Relaxed structures from a DFT study of one Hf atom on free-standing pristine monolayer 1H-MoSe2

They can include metastable forms and reference structures, such as a clean host or a free molecule. Learned potentials proposed many of the starting structures, and made any amorphous part.

A slab (1 Hf, 27 Mo and 54 Se atoms, net moment 2 μB), relaxed in r2SCAN+rVV10:
82
Lattice="14.8664 8.5831 0 -14.8664 8.5831 0 0 0 17" pbc="T T F"
Se 0.01 14.951 5.44
Hf 0.003 15.805 7.652
Se -6.614 3.831 8.066
Se -3.295 3.809 8.077
Se 0.004 3.801 8.096
Se 3.303 3.809 8.077
Se 6.622 3.831 8.066
Se -8.293 6.694 8.079
Se -4.955 6.696 8.062
Se -1.646 6.691 8.068
Se 1.654 6.691 8.068
Se 4.963 6.696 8.062
Se 8.302 6.694 8.079
Se -13.266 9.48 8.097
Se -9.921 9.536 8.085
Se 9.929 9.536 8.085
Se 13.274 9.481 8.098
Se -6.602 9.557 8.067
Se -3.282 9.58 8.075
Se 0.004 9.578 8.084
Se 3.29 9.58 8.075
Se 6.61 9.557 8.067
Se -4.916 12.428 8.096
Se 4.924 12.428 8.096
Se -1.592 12.5 8.117
Se 1.6 12.501 8.118
Se -3.179 15.261 8.136
Se 3.188 15.262 8.136
Mo -3.289 1.903 9.749
Mo 3.297 1.902 9.749
Mo -8.264 4.783 9.733
Mo -4.954 4.783 9.718
Mo -1.65 4.78 9.731
Mo 1.658 4.78 9.731
Mo 4.963 4.783 9.718
Mo 8.272 4.783 9.733
Mo -6.613 7.645 9.719
Mo 0.004 7.649 9.727
Mo 6.621 7.646 9.719
Mo -3.299 7.652 9.72
Mo 3.307 7.652 9.72
Mo -8.259 10.505 9.726
Mo -4.949 10.506 9.732
Mo 4.957 10.506 9.732
Mo 8.267 10.505 9.725
Mo 0.004 1.906 9.786
Mo -9.939 7.641 9.758
Mo 9.947 7.641 9.757
Mo -1.638 10.531 9.751
Mo 1.646 10.531 9.751
Mo -3.273 13.371 9.785
Mo 0.003 13.45 9.828
Mo 3.282 13.371 9.785
Mo -13.214 7.64 9.922
Mo 13.222 7.639 9.923
Se -6.602 3.832 11.381
Se -3.31 3.832 11.383
Se 0.004 3.85 11.399
Se 3.318 3.832 11.383
Se 6.61 3.832 11.381
Se -8.254 6.692 11.387
Se -4.954 6.694 11.372
Se -1.652 6.697 11.381
Se 1.661 6.697 11.381
Se 4.962 6.694 11.372
Se 8.262 6.692 11.387
Se -6.607 9.548 11.381
Se 6.616 9.548 11.381
Se -9.906 9.558 11.395
Se -3.298 9.553 11.388
Se 0.004 9.552 11.395
Se 3.306 9.553 11.388
Se 9.914 9.558 11.395
Se -4.96 12.4 11.402
Se -1.638 12.412 11.448
Se 1.646 12.412 11.447
Se 4.968 12.4 11.402
Se -1.657 1.018 11.483
Se 1.665 1.018 11.483
Se -11.517 6.666 11.492
Se 11.525 6.666 11.492
Se 0.004 15.28 11.56

A slab (1 Hf, 27 Mo and 54 Se atoms, net moment 2 μB), relaxed in r2SCAN+rVV10:
82
Lattice="14.8664 8.5831 0 -14.8664 8.5831 0 0 0 17" pbc="T T F"
Se -12.939 9.686 5.44
Hf -13.677 9.254 7.651
Se -1.565 0.926 8.097
Se 0.068 3.701 8.136
Se 3.253 3.707 8.117
Se -3.286 3.795 8.085
Se -1.637 6.625 8.079
Se 1.654 6.622 8.096
Se 4.937 6.631 8.075
Se -8.292 6.683 8.096
Se -4.963 6.658 8.067
Se 8.258 6.658 8.068
Se -11.615 6.77 8.136
Se -10.017 9.525 8.117
Se -6.643 9.522 8.075
Se -3.309 9.515 8.062
Se 0.002 9.511 8.066
Se 3.297 9.518 8.067
Se 6.598 9.521 8.062
Se 9.929 9.527 8.077
Se -8.285 12.369 8.084
Se -4.959 12.384 8.068
Se -1.639 12.397 8.077
Se 1.656 12.402 8.085
Se 4.931 12.414 8.079
Se 8.25 12.391 8.066
Se -3.282 15.257 8.096
Se 0.031 15.326 8.098
Mo -4.956 4.75 9.725
Mo -6.612 7.615 9.732
Mo -3.302 7.605 9.719
Mo 0.002 7.606 9.733
Mo 3.301 7.612 9.732
Mo 6.598 7.609 9.72
Mo 9.91 7.617 9.731
Mo -4.965 10.472 9.72
Mo -1.652 10.472 9.717
Mo 1.648 10.478 9.725
Mo 4.947 10.483 9.719
Mo 8.256 10.478 9.717
Mo 11.583 10.476 9.748
Mo -6.614 13.333 9.727
Mo -3.302 13.336 9.731
Mo 6.6 13.343 9.732
Mo 0.01 13.355 9.749
Mo -1.636 4.727 9.757
Mo 1.658 4.728 9.785
Mo 4.936 4.732 9.751
Mo -9.931 7.634 9.785
Mo -11.637 10.433 9.828
Mo -8.288 10.471 9.751
Mo 3.288 13.365 9.757
Mo -1.641 16.205 9.786
Mo 0.004 1.892 9.922
Mo 1.652 16.202 9.923
Se -3.312 3.796 11.395
Se 3.307 3.791 11.447
Se -8.247 6.659 11.402
Se -4.952 6.658 11.381
Se -1.657 6.66 11.387
Se 1.656 6.673 11.402
Se 4.953 6.659 11.388
Se 8.249 6.661 11.381
Se -9.918 9.53 11.447
Se -6.611 9.522 11.388
Se -3.308 9.517 11.372
Se -0.005 9.521 11.381
Se 3.303 9.527 11.381
Se 6.6 9.522 11.372
Se 9.901 9.529 11.383
Se -8.262 12.382 11.394
Se -4.962 12.375 11.381
Se -1.651 12.372 11.383
Se 1.645 12.379 11.395
Se 4.952 12.38 11.387
Se 8.255 12.38 11.381
Se -3.324 15.233 11.399
Se -0.003 3.847 11.492
Se 13.165 9.504 11.482
Se -0.041 15.211 11.483
Se 3.343 15.219 11.492
Se -13.223 9.518 11.56

A slab (1 Hf, 27 Mo and 54 Se atoms), relaxed in r2SCAN+rVV10:
82
Lattice="14.8664 8.5831 0 -14.8664 8.5831 0 0 0 17" pbc="T T F"
Hf -12.942 7.474 6.28
Se -10.889 6.287 6.666
Se 1.593 1.211 7.185
Se -9.884 9.59 7.214
Se 1.62 12.349 7.214
Se -0.251 15.183 7.185
Se 3.303 3.906 7.311
Se 6.615 3.851 7.331
Se -8.065 6.651 7.265
Se -6.573 9.545 7.324
Se -0.027 9.513 7.331
Se 3.315 9.504 7.324
Se 5.074 12.243 7.265
Se -1.731 12.354 7.311
Se -1.707 0.987 7.372
Se -6.546 3.78 7.352
Se -3.305 3.824 7.402
Se -0.056 3.881 7.379
Se -4.907 6.665 7.372
Se -1.664 6.689 7.384
Se 1.636 6.691 7.358
Se 4.961 6.698 7.36
Se 8.242 6.681 7.384
Se 11.479 6.692 7.379
Se -3.32 9.522 7.36
Se 6.641 9.501 7.372
Se 9.903 9.535 7.402
Se -4.976 12.405 7.358
Mo -9.848 7.618 8.766
Mo 3.346 13.304 8.766
Mo 3.319 1.953 8.901
Mo -8.228 4.751 8.942
Mo -13.503 7.797 8.893
Mo -8.26 10.493 8.94
Mo 1.65 10.491 8.94
Mo -0.031 13.316 8.901
Mo -0.047 1.963 9.025
Mo -4.955 4.773 9.047
Mo 1.642 4.79 9.011
Mo 4.954 4.785 8.996
Mo 8.247 4.768 9.026
Mo -6.569 7.64 8.996
Mo -3.302 7.641 9.045
Mo -0.005 7.641 9.026
Mo 3.295 7.632 9.013
Mo 6.599 7.623 9.045
Mo 13.144 7.643 9.025
Mo -4.962 10.498 9.012
Mo -1.666 10.485 8.996
Mo 4.966 10.453 8.996
Mo 8.256 10.489 9.047
Mo -3.326 13.351 9.011
Mo -3.323 1.919 9.058
Mo -1.672 4.806 9.061
Mo 9.869 7.629 9.061
Se -11.658 6.732 10.263
Se -9.94 9.466 10.508
Se 1.7 12.459 10.508
Se 1.673 1.014 10.606
Se 3.31 3.792 10.628
Se -8.321 6.698 10.553
Se -6.64 9.551 10.645
Se 0.019 9.577 10.647
Se 3.276 9.559 10.645
Se -8.284 12.363 10.647
Se -1.628 12.405 10.628
Se 4.907 12.441 10.553
Se -0.04 15.212 10.605
Se -1.66 0.959 10.697
Se -6.642 3.835 10.679
Se -3.316 3.829 10.72
Se -0.002 3.845 10.698
Se -4.969 6.693 10.698
Se -1.649 6.713 10.713
Se 1.651 6.684 10.68
Se 4.932 6.668 10.683
Se 8.229 6.656 10.713
Se 11.536 6.664 10.698
Se 6.587 9.541 10.698
Se 9.893 9.542 10.72
Se -3.308 9.562 10.683
Se -4.963 12.396 10.68

A slab (27 Mo and 54 Se atoms), relaxed in r2SCAN+rVV10:
81
Lattice="14.8664 8.5831 0 -14.8664 8.5831 0 0 0 17" pbc="T T F"
Se 1.576 1.123 6.812
Se -3.305 3.806 6.841
Se -0.037 3.91 6.832
Se 3.259 3.997 6.765
Se -8.136 6.566 6.765
Se 8.231 6.641 6.839
Se -4.944 6.664 6.843
Se -1.681 6.717 6.836
Se 4.94 6.712 6.843
Se 1.609 6.762 6.835
Se -6.695 9.517 6.849
Se -3.36 9.55 6.839
Se 6.617 9.511 6.836
Se 9.914 9.499 6.837
Se 13.204 9.52 6.848
Se -0.043 9.578 6.836
Se 3.284 9.56 6.841
Se 5.007 12.339 6.833
Se 8.301 12.338 6.835
Se -8.332 12.353 6.849
Se -5.012 12.379 6.844
Se -1.702 12.398 6.836
Se 1.62 12.415 6.847
Se 3.399 15.128 6.813
Se -3.34 15.235 6.836
Se -10.125 9.427 6.933
Se -0.024 15.258 6.863
Mo -0.085 2.026 8.5
Mo 3.161 2.251 8.5
Mo -4.946 4.747 8.5
Mo 8.197 4.736 8.5
Mo -1.681 4.817 8.5
Mo 4.912 4.808 8.5
Mo 1.623 4.873 8.5
Mo -9.698 7.353 8.5
Mo -6.608 7.593 8.5
Mo -3.325 7.648 8.5
Mo 6.601 7.622 8.5
Mo 9.88 7.596 8.5
Mo -0.042 7.684 8.5
Mo 3.278 7.668 8.5
Mo -12.072 8.302 8.5
Mo -8.368 10.441 8.5
Mo 8.274 10.447 8.5
Mo -5.026 10.473 8.5
Mo -1.708 10.499 8.5
Mo 1.62 10.507 8.5
Mo 4.971 10.461 8.5
Mo 11.551 10.474 8.5
Mo 3.35 13.237 8.5
Mo -3.352 13.336 8.5
Mo 6.672 13.295 8.5
Mo -0.058 13.35 8.5
Mo -1.693 16.182 8.5
Se -10.125 9.428 10.068
Se -0.024 15.258 10.137
Se 1.575 1.123 10.188
Se -3.305 3.806 10.159
Se -0.037 3.91 10.168
Se 3.259 3.997 10.235
Se -8.136 6.566 10.235
Se 8.231 6.641 10.16
Se -4.944 6.664 10.157
Se -1.682 6.717 10.164
Se 4.94 6.713 10.157
Se 1.609 6.762 10.165
Se -6.694 9.517 10.151
Se -3.36 9.55 10.16
Se 6.617 9.511 10.164
Se 9.914 9.499 10.163
Se 13.204 9.52 10.151
Se -0.043 9.578 10.163
Se 3.284 9.56 10.159
Se 5.007 12.339 10.167
Se 8.302 12.338 10.165
Se -8.332 12.353 10.151
Se -5.012 12.379 10.155
Se -1.703 12.397 10.163
Se 1.62 12.415 10.152
Se 3.398 15.128 10.188
Se -3.341 15.235 10.163
